Relaxed surfaces of Ba3Nb2O8 (R-3m)

Miller indices refer to the conventional cell with roughly a = 6.0 Å, c = 21.3 Å. A slab's termination, or an adsorbate's site, needn't be the most stable one. Unless it was free, the lattice is the bulk crystal's, which may come from another functional.

A (11-20) slab (12 Ba, 8 Nb and 32 O atoms), relaxed in r2SCAN with the first 22 atoms held:
52
Lattice="7.9355 0 0 3.3071 9.4214 0 0 0 27.9147" pbc="T T F"
Ba 0 0 12.442
Ba 3.823 1.878 12.442
O 1.167 2.526 12.442
O 6.129 3.011 12.442
Nb 7.777 3.821 12.442
Nb 3.465 5.601 12.442
O 5.114 6.411 12.442
O 10.076 6.895 12.442
Ba 7.42 7.544 12.442
O 2.326 0.166 13.96
O 3.295 4.544 13.954
O 7.947 4.877 13.954
O 8.916 9.255 13.96
Nb 5.779 0.89 15.472
O 7.428 1.7 15.472
O 4.454 2.184 15.472
Ba 1.799 2.833 15.472
Ba 5.621 4.711 15.472
Ba 9.444 6.589 15.472
O 6.788 7.237 15.472
O 3.815 7.722 15.472
Nb 5.463 8.531 15.472
O 1.944 0.172 8.09
O 9.299 9.25 8.09
O 4.381 2.268 9.323
O 6.861 7.153 9.323
Nb 5.815 1.075 9.379
Ba 1.828 2.395 9.4
Ba 9.415 7.027 9.4
Nb 5.427 8.346 9.379
O 7.245 2.255 9.532
O 3.997 7.167 9.532
Ba 5.621 4.711 9.744
O 2.259 0.031 10.899
O 8.984 9.39 10.899
O 3.325 4.446 10.992
O 7.918 4.975 10.992
O 2.296 0.265 16.923
O 8.946 9.157 16.923
O 3.363 4.68 17.015
O 7.88 4.742 17.015
Ba 0 0 18.171
O 6.311 2.456 18.382
O 4.931 6.966 18.382
Ba 3.793 2.316 18.515
Nb 7.742 3.635 18.536
Nb 3.501 5.786 18.536
Ba 7.449 7.106 18.515
O 1.24 2.442 18.592
O 10.002 6.979 18.592
O 3.678 4.539 19.825
O 7.565 4.882 19.825

A (10-11) slab (24 Ba, 16 Nb and 64 O atoms), relaxed in r2SCAN with the first 34 atoms held:
104
Lattice="7.9355 0 0 -3.3071 11.2023 0 0 0 36.1878" pbc="T T F"
O 4.121 4.855 14.626
O -1.5 10.456 14.626
Nb 2.472 5.536 15.064
Nb -3.149 11.137 15.064
Nb 4.47 1.432 16.027
Nb -1.151 7.033 16.027
O 2.822 2.113 16.465
O 5.136 7.714 16.465
O 5.795 2.52 16.727
O -0.981 5.327 16.727
O 0.174 8.121 16.727
O 1.333 10.928 16.727
O 7.923 0.005 16.907
O 2.302 5.606 16.907
Ba 0.516 3.066 17.078
Ba 2.83 8.667 17.078
Ba 4.628 4.645 18.094
Ba -0.993 10.246 18.094
Ba 6.427 0.623 19.11
Ba 0.806 6.224 19.11
O -0.981 3.684 19.281
O 1.333 9.285 19.281
O 1.147 1.169 19.461
O 2.302 3.963 19.461
O 3.462 6.77 19.461
O 4.616 9.565 19.461
O 4.121 1.576 19.723
O -1.5 7.177 19.723
Nb 2.472 2.257 20.161
Nb 4.787 7.858 20.161
Nb 6.784 3.754 21.124
Nb 1.163 9.355 21.124
O 5.136 4.435 21.562
O -0.485 10.036 21.562
Ba 7.84 0.026 8.476
Ba -1.556 7.203 9.031
O 1.425 2.276 9.095
O -1.126 10.174 9.068
Ba 3.97 1.824 9.172
O 4.225 4.556 9.204
O -0.197 4.965 9.248
O 4.033 8.505 9.198
O 2.121 10.661 9.311
O 6.556 2.109 9.437
O 0.973 7.755 9.465
Nb 0.026 3.262 9.85
Nb 2.344 8.9 9.884
Nb -1.178 10.356 10.903
Nb 4.386 4.805 10.991
O -2.876 11.032 11.158
O 5.78 5.988 11.386
O 3.391 0.382 11.509
O 4.652 3.095 11.698
O 0.148 3.382 11.706
O -0.999 8.714 11.73
O 2.368 8.97 11.744
O 2.905 5.517 11.828
Ba 0.524 6.34 11.844
Ba 6.09 0.729 12.014
Ba 4.577 7.883 13.036
Ba 2.331 2.415 13.105
Ba 6.452 3.916 14.001
Ba 0.786 9.446 14.004
O 4.628 1.353 14.183
O -0.991 6.926 14.179
O -0.025 1.633 14.333
O 2.297 7.274 14.438
O 3.462 10.055 14.358
O 1.126 4.416 14.452
O 1.338 7.617 21.75
O 2.509 10.475 21.736
O 0.174 4.836 21.829
O 6.968 2.056 21.855
O 2.315 2.336 22.004
O 4.626 7.965 22.008
Ba 2.85 5.445 22.184
Ba -2.817 10.975 22.187
Ba 4.611 1.274 23.083
Ba -0.942 7.008 23.152
Ba 0.853 2.96 24.174
Ba 3.112 8.551 24.344
O 1.268 5.922 24.444
O 0.731 9.374 24.359
O 6.795 0.306 24.481
O 2.291 0.594 24.49
O 4.634 6.177 24.458
O 3.552 3.307 24.679
O -2.145 8.903 24.802
O 6.512 3.859 25.03
Nb -0.75 10.086 25.197
Nb 4.813 4.535 25.285
Nb 6.916 0.427 26.338
Nb 1.292 5.992 26.304
O 2.662 7.136 26.722
O 0.387 1.58 26.751
O 1.515 4.231 26.877
O 3.832 9.926 26.939
Ba 2.972 1.864 27.016
O -0.398 6.386 26.99
O -0.59 10.335 26.984
O 5.518 1.412 27.093
O 4.761 4.717 27.119
Ba 5.192 7.688 27.157
Ba -0.897 3.663 27.711

A (01-15) slab (18 Ba, 12 Nb and 48 O atoms), relaxed in r2SCAN with the first 26 atoms held:
78
Lattice="6.0604 0 0 3.0302 11.2803 0 0 0 35.0345" pbc="T T F"
O 3.03 7.452 14.528
O 1.518 4.237 14.738
O 4.542 4.237 14.738
O 3.03 10.356 15.329
Ba 6.06 1.76 15.849
Nb 3.03 3.95 15.769
Ba 6.06 6.281 15.86
Ba 6.06 10.802 15.872
Nb 3.03 8.612 15.952
O 3.03 2.206 16.391
O 4.542 8.325 16.983
O 7.579 8.325 16.983
O 3.03 5.11 17.193
O 6.06 3.382 17.842
O 1.512 0.167 18.052
O 4.548 0.167 18.052
O 6.06 6.286 18.643
Nb 3.03 11.161 19.083
Ba 3.03 2.211 19.174
Ba 3.03 6.732 19.185
Ba 6.06 8.97 19.163
Nb 6.06 4.542 19.266
O 3.03 9.416 19.705
O 1.512 4.255 20.297
O 4.548 4.255 20.297
O 6.06 1.04 20.507
O 6.06 4.368 8.045
O 1.593 1.172 8.461
O 4.467 1.172 8.461
O 6.06 7.434 8.661
Ba 3.03 3.278 9.067
Ba 6.06 10.227 9.126
Nb 6.06 0.794 9.286
Nb 6.06 5.661 9.29
Ba 3.03 7.625 9.496
O 3.03 10.211 9.482
O 1.564 5.37 10.282
O 4.496 5.37 10.282
O 6.06 1.5 10.994
O 6.06 11.187 11.448
O 4.509 8.313 11.506
O 7.612 8.313 11.506
O 3.03 3.035 11.816
Nb 6.06 8.019 12.486
Nb 3.03 1.342 12.611
Ba 6.06 3.535 12.561
Ba 3.03 5.789 12.586
Ba 3.03 10.395 12.56
O 6.06 6.247 13.029
O 1.551 1.17 13.703
O 4.51 1.17 13.703
O 6.06 9.038 14.009
O 6.06 10.735 21.025
O 4.581 7.321 21.331
O 7.54 7.321 21.331
O 3.03 2.245 22.005
Ba 6.06 2.702 22.449
Nb 6.06 7.149 22.423
Nb 3.03 0.473 22.549
Ba 3.03 4.957 22.474
Ba 3.03 9.377 22.474
O 6.06 5.457 23.219
O 1.478 0.179 23.528
O 4.582 0.179 23.528
O 6.06 8.586 23.586
O 3.03 6.992 24.04
O 1.466 3.122 24.752
O 4.595 3.122 24.752
Ba 6.06 0.867 25.539
O 3.03 9.562 25.552
Nb 3.03 2.831 25.744
Nb 3.03 7.698 25.748
Ba 6.06 9.545 25.908
Ba 6.06 5.214 25.967
O 3.03 1.058 26.374
O 4.624 7.32 26.574
O 7.497 7.32 26.574
O 3.03 4.124 26.989
